Relaxed structures from a DFT study of interstitial H in amorphous In-Ga oxide (In:Ga = 1:5)

They can include metastable forms and reference structures, such as a clean host or a free molecule. Learned potentials proposed many of the starting structures, and made any amorphous part.

A periodic cell (Ga60HIn12O108, charge +1), relaxed in r2SCAN:
181
Lattice="12.9808 0 0 0 12.9808 0 0 0 12.9808" pbc="T T T"
Ga 1.052 10.462 0.048
O 6.408 9.887 0.084
O 12.842 11.886 0.068
O 10.644 8.305 0.464
O 8.374 0.661 0.622
O 11.906 4.681 0.63
Ga 0.676 7.369 0.612
O 4.487 2.107 0.814
O 2.495 7.353 0.779
O 0.199 1.848 0.939
O 2.042 3.644 0.953
Ga 5.691 6.126 1.02
O 9.169 10.818 1.012
O 7.631 3.778 1.054
O 5.096 7.89 1.234
Ga 12.606 0.126 1.412
In 10.795 6.398 1.492
In 10.823 2.88 1.573
Ga 3.813 3.601 1.644
O 10.868 0.644 1.736
Ga 7.672 2.013 1.663
Ga 5.067 0.359 1.759
Ga 10.156 9.462 1.816
Ga 5.823 9.775 1.841
O 1.551 10.278 1.759
Ga 9.396 12.514 1.769
O 7.295 6.219 1.976
O 12.8 6.905 2.132
O 4.562 5.225 2.225
Ga 3.452 8.044 2.209
O 5.956 11.698 2.237
Ga 0.784 3.239 2.409
O 10.028 4.779 2.514
O 4.069 9.791 2.503
O 3.448 12.883 2.627
O 6.334 1.366 2.724
Ga 8.063 4.636 2.832
Ga 2.835 11.127 2.842
O 8.955 2.512 2.948
O 11.055 10.617 2.899
O 0.331 12.477 2.943
O 9.838 7.949 2.955
O 12.028 2.962 3.239
O 7.082 9.563 3.239
O 3.539 3.105 3.421
O 1.113 4.793 3.505
O 8.662 12.197 3.463
O 1.309 1.945 3.642
In 7.727 7.568 3.595
In 0.039 10.414 3.559
O 2.589 7.478 3.731
Ga 6.998 11.453 3.718
O 6.465 3.94 3.774
Ga 0.826 6.84 3.79
Ga 2.995 1.278 3.897
Ga 5.191 5.273 4.001
In 11.236 4.537 4.349
O 8.387 5.699 4.32
O 12.713 8.4 4.262
O 1.97 10.477 4.338
In 12.66 0.838 4.434
O 5.801 6.963 4.43
Ga 6.204 2.257 4.474
Ga 2.438 4.123 4.638
Ga 10.935 8.056 4.557
Ga 9.321 1.931 4.674
In 10.168 11.55 4.84
O 10.619 0.704 4.858
O 4.669 1.335 4.912
O 3.804 5.255 5.245
O 2.645 12.944 5.249
O 10.951 6.364 5.307
O 12.251 11.601 5.282
O 6.237 12.007 5.336
O 7.686 1.586 5.413
O 10.078 9.436 5.375
O 9.764 3.567 5.555
O 1.097 6.232 5.625
Ga 4.471 12.569 5.713
O 8.042 7.752 5.908
In 2.984 7.155 5.985
O 2.399 2.92 6.082
Ga 2.229 10.44 6.136
O 12.282 3.973 6.218
Ga 6.242 7.27 6.224
In 8.927 5.757 6.268
O 4.005 10.821 6.319
O 0.298 1.123 6.395
O 5.86 3.048 6.466
O 8.834 11.348 6.538
Ga 8.624 9.415 6.563
O 1.68 8.773 6.717
Ga 4.094 2.551 6.765
O 4.717 8.062 6.813
Ga 1.97 0.437 6.94
Ga 0.012 5.554 6.924
Ga 7.051 11.689 7.049
O 6.848 5.754 7.125
O 6.806 9.766 7.063
Ga 12.586 11.651 7.069
Ga 7.525 1.988 7.248
O 4.048 0.689 7.339
Ga 0.592 2.734 7.349
Ga 10.628 3.393 7.273
O 1.425 11.656 7.325
O 9.421 1.953 7.641
Ga 4.953 9.788 7.597
O 12.103 9.936 7.725
Ga 0.208 8.478 7.821
O 10.062 5.088 7.921
O 7.051 0.367 8.013
Ga 5.89 4.427 7.965
O 12.209 6.86 7.967
O 1.019 4.429 8.098
O 4.099 3.822 8.202
O 2.805 6.564 8.159
O 11.432 12.493 8.197
O 9.261 9.132 8.322
O 11.947 2.599 8.383
O 5.583 11.39 8.432
O 1.782 1.607 8.457
O 7.116 3.178 8.651
Ga 10.22 0.766 8.806
Ga 2.655 4.839 8.78
O 3.56 9.519 8.934
In 10.469 10.725 8.855
Ga 4.592 12.843 8.909
Ga 10.878 6.177 9.309
Ga 2.811 7.903 9.379
O 0.988 8.424 9.536
O 9.136 12.304 9.458
O 5.751 5.32 9.735
Ga 8.235 8.511 9.656
O 2.964 12.368 9.675
Ga 7.322 12.932 9.871
O 8.993 6.767 9.978
O 6.554 7.966 10.029
Ga 1.758 0.738 10.088
Ga 11.907 2.88 10.194
O 5.447 0.549 10.343
Ga 3.019 10.648 10.327
O 10.516 1.724 10.382
Ga 7.065 2.924 10.447
O 11.48 4.772 10.428
Ga 7.255 6.111 10.465
O 0.061 0.556 10.647
O 2.871 4.862 10.629
O 11.44 7.565 10.617
O 11.648 10.505 10.646
Ga 12.77 8.966 10.844
O 7.915 1.398 10.922
Ga 4.64 4.574 11.01
O 7.899 4.423 11.098
O 3.545 7.588 11.063
O 7.221 11.542 11.093
O 8.998 9.116 11.234
O 5.404 2.957 11.278
O 1.469 10.564 11.254
O 0.327 3.253 11.371
O 4.425 10.348 11.45
Ga 12.093 12.188 11.37
O 2.664 1.532 11.579
Ga 10.012 7.647 11.8
In 5.374 8.464 11.786
Ga 9.474 1.257 11.937
Ga 12.589 4.892 11.947
Ga 4.557 1.417 11.953
In 9.009 11.017 11.955
O 10.363 12.591 12.012
O 0.891 6.199 12.129
Ga 2.791 6.254 12.143
Ga 5.751 11.393 12.159
O 6.753 6.688 12.328
Ga 1.414 2.431 12.629
O 9.903 2.9 12.708
Ga 8.792 4.388 12.677
O 4.426 5.398 12.664
O 0.153 8.864 12.67
O 9.46 6.103 12.768
H 7.593 6.875 12.795
O 5.027 12.851 12.927

A periodic cell (Ga60HIn12O108, charge +1), relaxed in HSE06:
181
Lattice="12.9808 0 0 0 12.9808 0 0 0 12.9808" pbc="T T T"
O 6.382 9.886 0.086
Ga 1.041 10.456 0.051
O 12.839 11.884 0.07
O 10.652 8.292 0.48
O 8.374 0.661 0.627
O 11.861 4.698 0.599
Ga 0.675 7.359 0.612
O 4.485 2.102 0.812
O 2.491 7.368 0.771
O 0.206 1.836 0.945
O 2.038 3.624 0.965
Ga 5.678 6.135 1.022
O 9.186 10.817 1.014
O 7.65 3.775 1.069
O 5.087 7.89 1.255
Ga 12.6 0.126 1.413
In 10.789 6.391 1.493
In 10.817 2.884 1.578
Ga 3.807 3.585 1.649
O 10.863 0.644 1.714
Ga 7.683 2.013 1.673
Ga 5.064 0.357 1.761
Ga 10.159 9.456 1.822
Ga 5.808 9.774 1.845
O 1.537 10.296 1.761
Ga 9.393 12.517 1.772
O 7.277 6.218 1.986
O 12.803 6.873 2.125
O 4.573 5.2 2.217
Ga 3.44 8.055 2.205
O 5.95 11.695 2.243
Ga 0.797 3.23 2.43
O 10.02 4.783 2.518
O 4.052 9.8 2.489
O 3.449 12.884 2.638
O 6.333 1.371 2.717
Ga 8.056 4.646 2.833
Ga 2.824 11.133 2.839
O 8.97 2.498 2.95
O 11.054 10.597 2.913
O 0.298 12.472 2.95
O 9.822 7.951 2.956
O 12.031 2.996 3.222
O 7.065 9.556 3.238
O 3.526 3.089 3.418
O 1.136 4.785 3.514
O 8.661 12.173 3.457
O 1.297 1.921 3.648
In 7.719 7.565 3.594
In 0.034 10.414 3.566
O 2.583 7.485 3.725
Ga 6.993 11.444 3.718
O 6.468 3.935 3.784
Ga 0.827 6.838 3.785
Ga 2.991 1.276 3.909
Ga 5.198 5.273 3.992
O 12.701 8.397 4.229
O 8.38 5.703 4.324
O 1.958 10.498 4.337
In 12.659 0.819 4.447
In 11.219 4.535 4.352
O 5.812 6.955 4.43
Ga 6.212 2.249 4.475
Ga 10.928 8.058 4.548
Ga 2.457 4.122 4.64
Ga 9.328 1.924 4.676
O 10.621 0.69 4.832
In 10.165 11.537 4.835
O 4.674 1.339 4.919
O 3.806 5.27 5.227
O 10.939 6.363 5.287
O 12.239 11.592 5.292
O 6.226 12.003 5.331
O 2.653 12.953 5.263
O 7.695 1.59 5.415
O 10.079 9.428 5.384
O 9.774 3.556 5.552
O 1.092 6.255 5.622
Ga 4.471 12.577 5.725
O 8.037 7.755 5.916
In 2.979 7.161 5.979
O 2.42 2.918 6.076
Ga 2.225 10.449 6.132
O 12.276 3.988 6.221
Ga 6.239 7.266 6.221
In 8.924 5.773 6.262
O 3.997 10.826 6.315
O 0.302 1.143 6.389
O 5.874 3.035 6.479
O 8.813 11.342 6.502
Ga 8.62 9.419 6.567
O 1.675 8.782 6.712
Ga 4.108 2.547 6.766
O 4.712 8.066 6.791
Ga 1.962 0.444 6.941
Ga 0.022 5.556 6.918
Ga 7.045 11.687 7.04
O 6.847 5.751 7.115
O 6.8 9.768 7.063
Ga 12.576 11.63 7.074
O 4.052 0.694 7.348
Ga 7.529 1.982 7.254
Ga 10.626 3.406 7.273
O 1.412 11.664 7.311
Ga 0.59 2.741 7.352
O 9.428 1.96 7.648
Ga 4.948 9.793 7.581
O 12.101 9.928 7.742
Ga 0.213 8.476 7.824
O 10.058 5.104 7.906
O 7.063 0.359 8.015
Ga 5.907 4.422 7.966
O 12.219 6.856 7.966
O 1.043 4.434 8.075
O 4.112 3.838 8.187
O 2.81 6.577 8.152
O 11.419 12.485 8.187
O 9.246 9.167 8.335
O 11.95 2.627 8.383
O 5.577 11.397 8.414
O 1.775 1.603 8.456
O 7.12 3.171 8.659
Ga 10.214 0.761 8.806
Ga 2.672 4.852 8.764
O 3.561 9.523 8.929
In 10.479 10.725 8.877
Ga 4.596 12.843 8.912
Ga 10.882 6.179 9.304
Ga 2.816 7.91 9.374
O 9.137 12.301 9.449
O 0.991 8.419 9.536
O 5.771 5.313 9.742
Ga 8.255 8.507 9.671
O 2.969 12.37 9.678
Ga 7.329 12.935 9.875
O 8.998 6.765 9.978
Ga 1.76 0.737 10.088
O 6.578 7.966 10.051
Ga 11.899 2.889 10.192
O 5.451 0.545 10.344
Ga 3.026 10.65 10.325
O 10.53 1.714 10.382
O 11.491 4.778 10.418
Ga 7.062 2.928 10.454
Ga 7.263 6.111 10.482
O 0.072 0.53 10.647
O 2.885 4.883 10.61
O 11.44 7.563 10.62
O 11.673 10.504 10.64
Ga 12.778 8.959 10.845
O 7.925 1.404 10.915
Ga 4.644 4.581 11.008
O 7.895 4.421 11.118
O 3.557 7.601 11.057
O 7.229 11.558 11.113
O 9.022 9.123 11.24
O 5.395 2.956 11.271
O 1.494 10.541 11.271
O 0.312 3.245 11.382
O 4.45 10.351 11.42
Ga 12.09 12.184 11.377
O 2.658 1.535 11.581
Ga 10.023 7.648 11.813
In 5.382 8.475 11.769
Ga 9.477 1.253 11.936
Ga 12.591 4.893 11.941
Ga 4.551 1.418 11.956
In 8.997 11.014 11.973
O 10.35 12.579 11.993
O 0.902 6.186 12.139
Ga 2.798 6.272 12.135
Ga 5.748 11.399 12.16
O 6.75 6.693 12.338
Ga 1.405 2.424 12.635
O 9.897 2.891 12.719
Ga 8.8 4.388 12.688
O 4.422 5.412 12.655
O 0.153 8.854 12.669
O 9.437 6.116 12.776
H 7.591 6.856 12.804
O 5.02 12.851 12.929

A periodic cell (Ga60HIn12O108, charge +1), relaxed in r2SCAN:
181
Lattice="12.9808 0 0 0 12.9808 0 0 0 12.9808" pbc="T T T"
H 6.549 3.414 0.099
O 6.37 9.834 0.097
Ga 1.062 10.492 0.054
O 12.83 11.901 0.076
O 10.623 8.293 0.455
O 8.384 0.607 0.62
O 7.361 3.509 0.639
Ga 0.741 7.409 0.645
O 11.972 4.647 0.678
O 4.519 2.125 0.801
O 2.565 7.366 0.812
O 0.185 1.862 0.93
O 2.033 3.649 0.954
Ga 5.855 6.153 0.984
O 9.158 10.798 0.985
Ga 12.592 0.145 1.411
In 10.823 6.402 1.502
O 5.245 7.832 1.529
In 10.901 2.914 1.553
Ga 3.842 3.687 1.553
Ga 5.042 0.339 1.746
O 10.85 0.678 1.725
Ga 7.641 1.912 1.656
Ga 10.151 9.456 1.802
O 1.511 10.315 1.777
Ga 9.437 12.469 1.76
Ga 5.825 9.727 1.868
O 7.452 6.005 1.987
O 12.827 6.926 2.14
O 4.686 5.239 2.201
O 5.945 11.68 2.221
Ga 3.53 7.986 2.281
Ga 0.801 3.263 2.406
O 4.049 9.787 2.489
O 10.096 4.789 2.574
O 3.432 12.88 2.615
O 6.308 1.338 2.737
Ga 2.829 11.114 2.847
O 8.83 2.664 2.896
O 11.031 10.659 2.862
O 0.306 12.515 2.95
O 9.848 7.95 2.96
Ga 8.177 4.601 3.063
O 12.037 2.94 3.265
O 7.111 9.568 3.258
O 3.547 3.146 3.357
O 8.647 12.224 3.441
O 1.076 4.805 3.537
O 1.327 1.971 3.636
In 7.734 7.549 3.558
In 0.019 10.456 3.556
Ga 6.991 11.461 3.703
O 6.508 3.939 3.816
Ga 0.822 6.884 3.82
O 2.596 7.477 3.776
Ga 3.007 1.303 3.863
Ga 5.213 5.273 3.986
O 12.704 8.442 4.257
O 1.951 10.492 4.349
In 12.656 0.886 4.426
In 11.334 4.565 4.382
O 8.441 5.759 4.424
O 5.849 6.952 4.431
Ga 6.197 2.257 4.487
Ga 9.32 1.986 4.64
Ga 2.459 4.124 4.611
Ga 10.933 8.077 4.57
O 10.596 0.741 4.772
In 10.148 11.584 4.828
O 4.651 1.356 4.898
O 3.819 5.261 5.226
O 2.638 12.963 5.228
O 10.995 6.394 5.343
O 12.221 11.639 5.282
O 6.222 12.031 5.319
O 7.706 1.591 5.387
O 10.07 9.469 5.356
O 9.799 3.582 5.529
O 1.085 6.266 5.647
Ga 4.452 12.575 5.699
O 8.051 7.782 5.947
In 2.989 7.155 6.009
O 2.403 2.935 6.068
Ga 2.222 10.444 6.145
O 12.293 3.993 6.25
Ga 6.259 7.275 6.228
O 3.997 10.833 6.333
O 0.286 1.15 6.389
In 8.972 5.84 6.358
O 5.873 3.035 6.451
O 8.824 11.383 6.522
Ga 8.623 9.454 6.555
Ga 4.099 2.557 6.745
O 1.678 8.782 6.738
O 4.73 8.074 6.802
Ga 1.963 0.453 6.917
Ga 0.024 5.58 6.959
Ga 7.037 11.711 7.038
O 6.859 5.761 7.134
O 6.803 9.805 7.061
Ga 12.572 11.669 7.066
Ga 7.529 1.991 7.228
O 4.044 0.697 7.32
Ga 10.632 3.396 7.274
O 1.412 11.678 7.314
Ga 0.598 2.75 7.357
O 9.427 1.959 7.638
Ga 4.954 9.797 7.609
O 12.102 9.952 7.723
Ga 0.211 8.499 7.848
O 7.06 0.376 8.008
Ga 5.893 4.442 7.971
O 10.085 5.088 7.96
O 12.217 6.874 8.012
O 1.028 4.437 8.11
O 4.107 3.823 8.175
O 2.8 6.572 8.167
O 11.422 12.506 8.21
O 9.289 9.137 8.297
O 1.783 1.61 8.449
O 11.951 2.607 8.392
O 5.578 11.41 8.451
O 7.116 3.177 8.625
Ga 10.208 0.775 8.826
Ga 2.674 4.838 8.776
O 3.557 9.507 8.942
In 10.477 10.728 8.873
Ga 4.586 12.869 8.898
Ga 10.889 6.182 9.36
Ga 2.799 7.895 9.409
O 9.127 12.303 9.479
O 0.983 8.452 9.568
Ga 8.262 8.5 9.623
O 5.73 5.295 9.738
O 2.975 12.378 9.675
O 6.567 7.981 9.919
Ga 7.302 12.941 9.875
O 8.996 6.776 10.043
Ga 1.765 0.743 10.083
Ga 11.926 2.881 10.202
O 5.44 0.656 10.296
Ga 3.03 10.655 10.328
O 10.511 1.75 10.401
Ga 7.081 2.932 10.409
O 11.486 4.769 10.469
Ga 7.18 6.16 10.546
O 0.064 0.578 10.649
O 2.867 4.829 10.613
O 11.425 7.562 10.657
O 11.664 10.51 10.653
O 7.924 1.408 10.917
Ga 12.736 8.94 10.874
O 7.934 4.448 11.008
Ga 4.634 4.578 11.04
O 3.538 7.541 11.077
O 7.19 11.581 11.128
O 9.003 9.146 11.197
O 1.496 10.638 11.279
O 5.503 3.002 11.4
O 0.341 3.262 11.377
O 4.45 10.316 11.419
Ga 12.11 12.194 11.369
O 2.678 1.549 11.571
In 5.42 8.431 11.693
Ga 9.937 7.628 11.805
Ga 9.471 1.252 11.947
Ga 4.57 1.425 11.94
In 9.002 11.037 11.929
Ga 12.612 4.897 11.976
O 10.374 12.598 12.01
O 0.905 6.21 12.173
Ga 2.799 6.214 12.179
O 6.496 6.67 12.247
Ga 5.738 11.349 12.208
Ga 1.424 2.436 12.629
Ga 8.837 4.407 12.552
O 0.182 8.879 12.684
O 9.854 2.897 12.767
O 4.29 5.201 12.764
O 9.594 6.026 12.76
O 5.009 12.843 12.909

A periodic cell (Ga60HIn12O108, charge +1), relaxed in HSE06:
181
Lattice="12.9808 0 0 0 12.9808 0 0 0 12.9808" pbc="T T T"
H 6.562 3.428 0.134
O 6.333 9.826 0.103
Ga 1.053 10.489 0.054
O 12.831 11.904 0.072
O 10.63 8.278 0.47
O 8.386 0.608 0.628
O 11.941 4.66 0.648
Ga 0.739 7.402 0.643
O 7.382 3.508 0.652
O 4.524 2.121 0.794
O 2.56 7.382 0.804
O 0.172 1.855 0.928
O 2.025 3.623 0.961
Ga 5.863 6.173 1.008
O 9.177 10.796 0.988
Ga 12.584 0.143 1.411
In 10.929 2.917 1.542
Ga 3.84 3.681 1.536
In 10.821 6.394 1.503
O 5.237 7.831 1.573
Ga 5.044 0.336 1.75
O 10.844 0.678 1.712
Ga 7.656 1.914 1.667
Ga 10.157 9.448 1.808
O 1.498 10.339 1.777
Ga 9.433 12.469 1.765
Ga 5.813 9.725 1.88
O 7.453 6.013 2.01
O 12.829 6.9 2.132
O 4.713 5.211 2.187
O 5.944 11.677 2.232
Ga 3.512 8.005 2.277
Ga 0.823 3.261 2.432
O 4.031 9.8 2.472
O 10.094 4.786 2.568
O 3.438 12.885 2.625
O 6.31 1.343 2.729
Ga 2.818 11.127 2.843
O 8.83 2.667 2.911
O 11.032 10.641 2.873
O 9.839 7.951 2.963
O 0.272 12.514 2.956
Ga 8.179 4.603 3.075
O 12.047 2.971 3.255
O 3.537 3.139 3.34
O 7.099 9.56 3.264
O 8.648 12.2 3.439
O 1.112 4.804 3.54
O 1.32 1.945 3.631
In 7.74 7.547 3.566
In 0.014 10.461 3.561
Ga 6.988 11.45 3.71
O 6.515 3.938 3.832
Ga 0.821 6.885 3.813
O 2.588 7.491 3.771
Ga 3.01 1.309 3.872
Ga 5.226 5.276 3.975
O 12.694 8.442 4.224
O 1.939 10.517 4.346
In 12.649 0.882 4.427
In 11.301 4.56 4.386
O 8.458 5.761 4.433
O 5.875 6.94 4.435
Ga 6.21 2.25 4.488
Ga 9.321 1.976 4.644
Ga 2.487 4.129 4.606
Ga 10.932 8.078 4.566
O 10.596 0.731 4.747
In 10.145 11.572 4.825
O 4.659 1.365 4.902
O 3.825 5.284 5.204
O 2.65 12.976 5.238
O 10.996 6.393 5.329
O 12.206 11.631 5.29
O 6.213 12.028 5.319
O 7.711 1.587 5.394
O 10.068 9.459 5.365
O 9.801 3.566 5.532
O 1.079 6.29 5.64
Ga 4.453 12.586 5.71
O 2.432 2.933 6.05
In 2.981 7.166 5.999
O 8.05 7.779 5.968
Ga 2.216 10.457 6.138
O 12.279 4.006 6.247
Ga 6.256 7.27 6.231
O 3.987 10.839 6.325
O 0.289 1.176 6.373
In 8.965 5.854 6.363
O 5.891 3.022 6.465
O 8.806 11.377 6.493
Ga 8.619 9.456 6.564
Ga 4.115 2.554 6.741
O 1.671 8.796 6.73
O 4.725 8.078 6.778
Ga 1.952 0.465 6.909
Ga 0.022 5.585 6.94
Ga 7.032 11.708 7.032
O 6.856 5.759 7.134
O 6.796 9.805 7.056
Ga 12.56 11.651 7.068
Ga 7.528 1.984 7.237
O 4.052 0.704 7.327
Ga 10.627 3.406 7.277
O 1.397 11.691 7.294
Ga 0.591 2.758 7.356
O 9.429 1.966 7.649
Ga 4.946 9.802 7.589
O 12.1 9.946 7.739
Ga 0.215 8.498 7.848
O 10.08 5.104 7.949
O 7.072 0.367 8.016
Ga 5.907 4.437 7.979
O 12.224 6.872 8.008
O 1.048 4.444 8.071
O 4.118 3.841 8.152
O 2.804 6.587 8.153
O 11.407 12.499 8.198
O 9.271 9.171 8.317
O 1.774 1.608 8.441
O 11.952 2.634 8.392
O 5.571 11.413 8.429
O 7.119 3.17 8.637
Ga 2.685 4.852 8.749
Ga 10.198 0.769 8.827
O 3.557 9.508 8.935
In 10.486 10.73 8.891
Ga 4.589 12.866 8.898
Ga 10.896 6.185 9.357
Ga 2.801 7.899 9.402
O 9.128 12.299 9.476
O 0.985 8.446 9.565
Ga 8.281 8.493 9.646
O 2.975 12.379 9.671
O 5.741 5.284 9.754
O 6.59 7.974 9.949
Ga 7.308 12.941 9.885
Ga 1.766 0.743 10.077
O 9.003 6.772 10.056
Ga 11.918 2.886 10.199
O 5.443 0.63 10.306
Ga 3.036 10.657 10.322
O 10.522 1.739 10.4
Ga 7.075 2.937 10.42
O 11.495 4.774 10.461
O 0.073 0.554 10.64
O 2.869 4.849 10.579
Ga 7.175 6.159 10.572
O 11.685 10.511 10.646
O 11.429 7.564 10.657
O 7.931 1.415 10.914
Ga 12.747 8.938 10.874
O 7.924 4.448 11.033
Ga 4.62 4.57 11.037
O 3.54 7.548 11.07
O 9.023 9.147 11.212
O 7.202 11.592 11.152
O 1.52 10.613 11.291
O 5.482 2.99 11.378
O 0.327 3.253 11.382
O 4.474 10.319 11.383
Ga 12.107 12.193 11.372
O 2.668 1.544 11.574
In 5.414 8.435 11.68
Ga 9.953 7.624 11.815
Ga 9.472 1.246 11.948
Ga 4.563 1.417 11.945
In 8.996 11.031 11.946
Ga 12.62 4.896 11.966
O 10.364 12.586 11.996
O 0.912 6.201 12.179
Ga 2.8 6.224 12.169
Ga 5.734 11.348 12.209
O 6.457 6.671 12.262
Ga 1.41 2.423 12.633
Ga 8.855 4.401 12.558
O 0.182 8.873 12.683
O 9.856 2.885 12.776
O 4.251 5.181 12.756
O 9.577 6.032 12.769
O 5 12.835 12.916

A periodic cell (Ga60HIn12O108, charge +1), relaxed in r2SCAN:
181
Lattice="12.9808 0 0 0 12.9808 0 0 0 12.9808" pbc="T T T"
Ga 1.06 10.48 0.002
O 12.812 11.865 0.048
O 6.239 9.77 0.121
O 10.579 8.32 0.467
Ga 0.705 7.419 0.58
O 8.411 0.71 0.662
O 4.567 2.099 0.74
O 2.536 7.411 0.734
O 0.28 1.739 0.929
O 2.063 3.611 0.876
O 12.252 4.331 0.915
O 9.124 10.829 0.995
O 7.712 3.818 1.137
Ga 6.007 6.338 1.104
Ga 3.906 3.754 1.297
Ga 12.625 0.081 1.415
In 10.764 6.491 1.61
Ga 5.098 0.367 1.721
Ga 7.69 2.044 1.704
In 10.784 2.789 1.661
O 1.463 10.35 1.745
O 10.892 0.603 1.782
O 5.22 7.867 1.828
Ga 10.174 9.521 1.796
Ga 9.399 12.501 1.782
Ga 5.783 9.766 1.915
O 4.882 5.204 2.041
O 7.636 6.323 1.968
O 12.783 6.969 2.076
Ga 0.643 3.432 2.178
Ga 3.397 8.131 2.203
O 5.973 11.698 2.255
O 3.966 9.911 2.389
O 10.124 4.785 2.565
O 3.452 12.968 2.574
O 6.36 1.348 2.732
O 11.059 10.707 2.85
Ga 2.755 11.239 2.804
Ga 8.136 4.664 2.896
O 8.976 2.523 3.012
O 9.912 8.022 3.001
O 0.408 12.572 2.983
O 12.025 2.867 3.316
O 3.699 3.336 3.279
O 7.04 9.574 3.361
O 0.962 4.88 3.466
O 8.67 12.201 3.485
O 1.436 2.249 3.602
In 7.854 7.626 3.632
In 0.018 10.473 3.563
O 2.559 7.522 3.72
Ga 7.002 11.476 3.745
Ga 3.053 1.392 3.796
O 6.562 3.911 3.848
Ga 0.793 6.874 3.768
Ga 4.991 4.884 3.858
H 5.214 7.421 4.044
O 12.711 8.444 4.24
O 1.957 10.521 4.308
In 12.706 1.013 4.365
In 11.308 4.534 4.376
O 8.428 5.736 4.368
O 5.841 6.787 4.423
Ga 6.297 2.206 4.485
Ga 2.303 4.014 4.495
Ga 10.968 8.092 4.632
Ga 9.364 1.949 4.743
O 10.666 0.73 4.892
O 4.665 1.438 4.874
In 10.168 11.604 4.877
O 3.679 5.242 5.12
O 2.656 0.051 5.157
O 12.232 11.577 5.28
O 6.226 12.082 5.341
O 10.976 6.382 5.35
O 10.041 9.464 5.377
O 7.736 1.535 5.456
O 9.77 3.607 5.601
O 1.01 6.298 5.61
Ga 4.448 12.613 5.663
O 8.033 7.744 5.917
In 2.918 7.122 5.962
O 2.414 2.926 6.052
Ga 2.206 10.454 6.103
O 12.275 3.972 6.227
O 0.298 1.17 6.341
In 8.967 5.745 6.314
Ga 6.264 7.249 6.29
O 3.982 10.851 6.262
O 5.929 3.022 6.511
Ga 8.593 9.427 6.57
O 8.827 11.362 6.595
Ga 4.125 2.579 6.7
O 4.701 8.079 6.651
O 1.658 8.795 6.697
Ga 1.98 0.488 6.862
Ga 12.949 5.582 6.912
O 6.77 9.769 6.973
O 6.867 5.743 7.147
Ga 7.026 11.708 7.056
Ga 12.583 11.677 7.052
O 4.068 0.708 7.288
Ga 7.527 1.988 7.292
Ga 0.596 2.752 7.343
Ga 10.634 3.391 7.317
O 1.424 11.709 7.261
Ga 4.921 9.792 7.52
O 9.432 1.945 7.656
O 12.096 9.954 7.715
Ga 0.194 8.491 7.808
Ga 5.923 4.418 8.021
O 1.01 4.455 8.042
O 10.096 5.091 7.994
O 12.213 6.866 8.007
O 7.05 0.369 8.066
O 4.114 3.851 8.127
O 2.803 6.593 8.095
O 11.402 12.497 8.17
O 9.243 9.09 8.315
O 1.787 1.617 8.415
O 11.97 2.611 8.4
O 5.572 11.371 8.378
O 7.189 3.209 8.696
Ga 2.657 4.852 8.673
Ga 10.208 0.757 8.832
In 10.434 10.721 8.806
O 3.553 9.482 8.876
Ga 4.616 12.848 8.856
Ga 10.939 6.128 9.402
Ga 2.764 7.889 9.363
O 0.964 8.465 9.529
O 9.137 12.292 9.509
O 2.968 12.36 9.567
Ga 8.27 8.432 9.677
O 5.72 5.275 9.777
O 6.557 7.931 9.926
Ga 7.317 12.924 9.937
Ga 1.766 0.714 10.03
Ga 11.946 2.844 10.218
O 8.962 6.713 10.162
O 5.448 0.46 10.344
Ga 3.026 10.658 10.251
O 10.511 1.733 10.391
Ga 7.077 2.958 10.491
O 11.524 4.729 10.548
O 2.793 4.858 10.495
O 0.058 0.54 10.572
O 11.401 7.573 10.614
O 11.606 10.519 10.631
Ga 7.134 6.127 10.653
Ga 12.697 8.956 10.814
O 7.91 1.414 10.965
Ga 4.532 4.489 10.973
O 3.466 7.526 11.041
O 5.356 2.888 11.162
O 8.985 9.097 11.246
O 1.51 10.646 11.234
O 7.249 11.542 11.18
O 7.832 4.446 11.25
O 4.478 10.338 11.299
Ga 12.096 12.201 11.348
O 0.363 3.175 11.393
O 2.688 1.45 11.538
In 5.339 8.442 11.605
Ga 9.959 7.579 11.82
Ga 4.58 1.347 11.918
In 9.095 11.008 11.909
Ga 9.484 1.276 11.962
O 10.386 12.62 12.036
Ga 12.606 4.737 12.123
Ga 2.716 6.151 12.094
O 0.827 6.14 12.195
Ga 5.749 11.315 12.192
O 6.353 6.712 12.302
Ga 1.465 2.324 12.624
O 0.155 8.884 12.617
O 9.968 2.903 12.743
Ga 8.857 4.394 12.738
O 4.093 5.04 12.684
O 9.864 5.922 12.76
O 4.998 12.778 12.924
